Relaxed structures: Co2PtTe4

In Co2PtTe4, one Te atom in 16 was replaced by P or Se. All runs used one cell of 28 atoms, in which the atoms and the lattice relaxed.

Co2PtTe4 (I41/amd), relaxed in r2SCAN:
{"group": "I4_1/amd", "origin": 2, "cell": {"a": 7.602, "c": 10.734}, "sites": [["Co", "8c", 0, 0, 0], ["Pt", "4b", 0, 0.25, 0.375], ["Te", "16h", 0, 0.0269, 0.7631]]}

Co2PtTe4 (I41/amd), relaxed in PBEsol:
{"group": "I4_1/amd", "origin": 2, "cell": {"a": 7.527, "c": 10.63}, "sites": [["Co", "8c", 0, 0, 0], ["Pt", "4b", 0, 0.25, 0.375], ["Te", "16h", 0, 0.0276, 0.7635]]}

P substituting for Te in Co2PtTe4 (I41/amd), 1 in 16, relaxed in r2SCAN:
28
Lattice="-0.0116 -5.3414 -5.3414 0 -5.3267 5.3266 -10.6748 -0.0116 -0.0116" pbc="T T T"
Te -6.52 -4.154 -4.154
Co -4 -4.009 -4.009
Te -1.461 -3.891 -3.891
Pt -7.974 -2.668 -2.668
Pt -2.653 -7.954 -2.628
P -1.525 -1.557 -1.557
Te -6.854 -6.821 -1.495
Te -3.843 -3.858 -1.487
Co -9.382 -6.666 -1.34
Co -1.339 -3.852 -1.345
Co -3.824 -1.348 -1.348
Te -9.497 -4.112 -1.199
Te -6.467 -1.209 -1.209
Te -1.212 -6.47 -1.143
Pt -0.23 -0.216 -0.216
Pt -5.335 -5.344 -0.018
Te -9.497 -6.525 1.215
Te -1.205 -4.114 1.212
Te -4.114 -1.198 1.172
Co -9.343 -3.995 1.331
Co -6.672 -1.335 1.309
Te -9.248 -1.462 1.429
Te -3.843 -6.813 1.468
Co -1.339 -6.671 1.475
Te -6.825 -3.863 1.464
Te -9.248 -3.898 3.865
Co -6.672 -4.017 3.991
Te -4.114 -4.155 4.129

P substituting for Te in Co2PtTe4 (I41/amd), 1 in 16, relaxed in PBEsol:
28
Lattice="-0.0227 -5.2954 -5.2955 0 -5.2693 5.2693 -10.5696 -0.0227 -0.0227" pbc="T T T"
Te -6.467 -4.13 -4.13
Co -3.974 -3.985 -3.985
Te -1.459 -3.861 -3.861
Pt -7.898 -2.651 -2.651
Pt -2.635 -7.876 -2.607
Te -6.799 -6.768 -1.499
Te -3.815 -3.834 -1.493
P -1.5 -1.535 -1.535
Co -3.771 -1.35 -1.35
Co -9.298 -6.61 -1.341
Co -1.338 -3.804 -1.342
Te -9.416 -4.083 -1.198
Te -6.394 -1.206 -1.206
Te -1.208 -6.399 -1.13
Pt -0.213 -0.201 -0.201
Pt -5.296 -5.301 -0.032
Te -4.076 -1.193 1.144
Te -9.416 -6.468 1.186
Te -1.196 -4.077 1.192
Co -9.254 -3.965 1.304
Co -6.607 -1.328 1.288
Te -3.815 -6.762 1.435
Te -6.766 -3.828 1.441
Te -9.155 -1.456 1.41
Co -1.338 -6.612 1.465
Te -9.155 -3.859 3.813
Co -6.607 -3.981 3.942
Te -4.076 -4.125 4.076

Se substituting for Te in Co2PtTe4 (I41/amd), 1 in 16, relaxed in r2SCAN:
28
Lattice="-0.0125 -5.361 -5.361 0 -5.3475 5.3475 -10.6943 -0.0125 -0.0125" pbc="T T T"
Te -6.546 -4.17 -4.17
Co -4.013 -4.031 -4.031
Te -1.469 -3.898 -3.898
Pt -2.665 -8.008 -2.66
Pt -8.006 -2.678 -2.678
Te -6.848 -6.846 -1.499
Te -3.87 -3.881 -1.496
Se -1.511 -1.531 -1.531
Co -9.38 -6.698 -1.351
Co -1.344 -3.953 -1.351
Co -3.936 -1.354 -1.354
Te -1.21 -6.51 -1.162
Te -9.504 -4.154 -1.209
Te -6.499 -1.205 -1.205
Pt -0.101 -0.097 -0.097
Pt -5.355 -5.362 -0.015
Te -9.504 -6.557 1.194
Te -1.209 -4.146 1.202
Te -4.137 -1.203 1.185
Co -9.368 -4.019 1.328
Co -6.684 -1.34 1.325
Co -1.344 -6.699 1.395
Te -3.87 -6.844 1.466
Te -6.835 -3.876 1.472
Te -9.241 -1.477 1.454
Te -9.241 -3.893 3.871
Co -6.684 -4.022 4.007
Te -4.137 -4.163 4.144

Se substituting for Te in Co2PtTe4 (I41/amd), 1 in 16, relaxed in PBEsol:
28
Lattice="-0.0103 -5.3069 -5.3069 -0.0002 -5.2949 5.2949 -10.5907 -0.0105 -0.0102" pbc="T T T"
Te -6.478 -4.13 -4.13
Co -6.632 -6.632 -3.993
Co -3.973 -3.989 -3.989
Te -1.457 -3.856 -3.856
Pt -2.636 -7.925 -2.63
Pt -7.926 -2.649 -2.648
Te -6.784 -6.78 -1.485
Te -3.827 -3.838 -1.484
Se -1.5 -1.519 -1.519
Co -6.632 -9.288 -1.337
Co -9.287 -6.632 -1.336
Co -1.328 -3.907 -1.337
Co -3.891 -1.338 -1.338
Te -9.414 -4.115 -1.192
Te -6.429 -1.188 -1.188
Te -1.193 -6.439 -1.144
Pt -0.105 -0.101 -0.101
Pt -5.301 -5.307 -0.012
Te -9.414 -6.487 1.18
Te -1.194 -4.109 1.186
Te -4.102 -1.188 1.17
Co -9.277 -3.978 1.317
Co -1.329 -6.632 1.388
Te -9.15 -1.465 1.443
Te -3.827 -6.779 1.456
Te -6.774 -3.833 1.463
Te -9.15 -3.852 3.831
Te -4.102 -4.125 4.107
